Relaxed crystal structures

BeZrI6 (Cm), relaxed in r2SCAN:
{"group": "Cm", "cell": {"a": 7.125, "b": 13.55, "c": 6.837, "beta": 85.24}, "sites": [["Zr", "2a", 0.982, 0, 0.975], ["Be", "2a", 0.332, 0, 0.3628], ["I", "4b", 0.1891, 0.1406, 0.2291], ["I", "2a", 0.6844, 0, 0.2945], ["I", "2a", 0.3363, 0, 0.7201], ["I", "4b", 0.8457, 0.1562, 0.7839]]}

BePdI4 (Ibam), relaxed in r2SCAN:
{"group": "Ibam", "cell": {"a": 10.03, "b": 6.991, "c": 13.896}, "sites": [["Pd", "4c", 0, 0, 0], ["Be", "4a", 0, 0, 0.25], ["I", "16k", 0.1235, 0.1911, 0.1364]]}

CsBeNbSe4 (I-4), relaxed in r2SCAN:
{"group": "I-4", "cell": {"a": 8.799, "c": 5.67}, "sites": [["Nb", "2a", 0, 0, 0], ["Be", "2b", 0, 0, 0.5], ["Cs", "2c", 0, 0.5, 0.25], ["Se", "8g", 0.1846, 0.1034, 0.2666]]}

BePtBr6 (Ibam), relaxed in r2SCAN:
{"group": "Ibam", "cell": {"a": 12.911, "b": 6.37, "c": 12.907}, "sites": [["Pt", "4c", 0, 0, 0], ["Be", "4a", 0, 0, 0.25], ["Br", "16k", 0.0897, 0.1916, 0.1418], ["Br", "8j", 0.1418, 0.7341, 0]]}

BePtBr6 (C2221), relaxed in r2SCAN:
{"group": "C222_1", "cell": {"a": 13.863, "b": 7.633, "c": 10.292}, "sites": [["Be", "4a", -0.0342, 0, 0], ["Pt", "4b", 0, 0.2471, 0.25], ["Br", "8c", 0.0553, 0.2372, 0.0206], ["Br", "8c", 0.8815, 1.0099, 0.1788], ["Br", "8c", 0.1195, 0.4724, 0.2996]]}

BePtBr6 (P1), relaxed in r2SCAN:
{"group": "P1", "cell": {"a": 7.103, "b": 7.307, "c": 10.59, "alpha": 89.99, "beta": 61.67, "gamma": 85.66}, "sites": [["Be", "1a", 0.9235, 0.0191, 0.0238], ["Be", "1a", 0.0365, 0.9224, 0.4888], ["Pt", "1a", -0.0088, 0.2194, 0.2692], ["Pt", "1a", -0.0345, 0.7236, 0.7787], ["Br", "1a", 0.1311, 0.2384, 1.0056], ["Br", "1a", 0.823, 0.7072, 0.6053], ["Br", "1a", 0.8403, 0.1871, 0.5326], ["Br", "1a", 0.1211, 0.7559, 0.9428], ["Br", "1a", 0.7099, 0.0373, 0.2553], ["Br", "1a", 0.2551, 0.8996, 0.5807], ["Br", "1a", 0.2017, 0.9123, 0.254], ["Br", "1a", 0.7572, 0.0312, 0.8955], ["Br", "1a", 0.2822, 0.3891, 0.2592], ["Br", "1a", 0.6701, 0.56, 0.9572], ["Br", "1a", 0.7665, 0.5067, 0.3086], ["Br", "1a", 0.1841, 0.4331, 0.6782]]}

BePdCl6 (P1), relaxed in r2SCAN:
{"group": "P1", "cell": {"a": 6.67, "b": 6.868, "c": 9.992, "alpha": 89.82, "beta": 61.29, "gamma": 85.76}, "sites": [["Be", "1a", 0.9235, 0.0191, 0.0238], ["Be", "1a", 0.0378, 0.9307, 0.4885], ["Pd", "1a", -0.0043, 0.222, 0.2658], ["Pd", "1a", -0.0369, 0.7284, 0.7786], ["Cl", "1a", 0.1356, 0.2319, 1.0021], ["Cl", "1a", 0.8208, 0.7215, 0.6055], ["Cl", "1a", 0.8453, 0.1924, 0.5288], ["Cl", "1a", 0.1176, 0.7588, 0.942], ["Cl", "1a", 0.7156, 0.0354, 0.2519], ["Cl", "1a", 0.2502, 0.9114, 0.5798], ["Cl", "1a", 0.2023, 0.914, 0.258], ["Cl", "1a", 0.757, 0.0365, 0.9007], ["Cl", "1a", 0.2856, 0.392, 0.2526], ["Cl", "1a", 0.6705, 0.5629, 0.955], ["Cl", "1a", 0.7737, 0.5056, 0.3014], ["Cl", "1a", 0.18, 0.4424, 0.6747]]}

Be3Rh2I12 (P622), relaxed in r2SCAN:
{"group": "P622", "cell": {"a": 12.381, "c": 6.95}, "sites": [["Rh", "2c", "1/3", "2/3", 0], ["Be", "3f", 0.5, 0, 0], ["I", "12n", 0.6622, 0.1485, 0.2106]]}

BePtBr6 (P-1), relaxed in r2SCAN:
{"group": "P-1", "cell": {"a": 13.085, "b": 7.363, "c": 10.574, "alpha": 90.23, "beta": 107.08, "gamma": 83.98}, "sites": [["Be", "2i", 0.2224, 0.8102, 0.9878], ["Be", "2i", 0.2808, 0.7118, 0.5087], ["Pt", "2i", 0.2516, 0.0084, 0.2656], ["Pt", "2i", 0.2491, 0.5163, 0.7642], ["Br", "2i", 0.3223, 0.0289, 0.0731], ["Br", "2i", 0.1766, 0.4992, 0.5199], ["Br", "2i", 0.1786, 0.9749, 0.4554], ["Br", "2i", 0.3253, 0.5485, 1.007], ["Br", "2i", 0.1128, 0.8276, 0.1097], ["Br", "2i", 0.392, 0.6848, 0.7102], ["Br", "2i", 0.3625, 0.702, 0.3559], ["Br", "2i", 0.1438, 0.8254, 0.7751], ["Br", "2i", 0.3933, 0.1776, 0.4012], ["Br", "2i", 0.1019, 0.3582, 0.7954], ["Br", "2i", 0.1355, 0.2944, 0.1943], ["Br", "2i", 0.3605, 0.2249, 0.7745]]}

BePtBr6 (Cm), relaxed in r2SCAN:
{"group": "Cm", "cell": {"a": 6.263, "b": 12.857, "c": 6.275, "beta": 79.63}, "sites": [["Pt", "2a", 0.992, 0, 0.987], ["Be", "2a", 0.3272, 0, 0.3326], ["Br", "4b", 0.188, 0.1314, 0.1928], ["Br", "2a", 0.6913, 0, 0.31], ["Br", "2a", 0.3187, 0, 0.6941], ["Br", "4b", 0.8227, 0.1378, 0.8106]]}
